Relaxed crystal structures

CdAs2 (I4122), relaxed in r2SCANh:
{"group": "I4_122", "cell": {"a": 8.034, "c": 4.696}, "sites": [["Cd", "4a", 0, 0, 0], ["As", "8f", 0.4375, 0.25, 0.125]]}
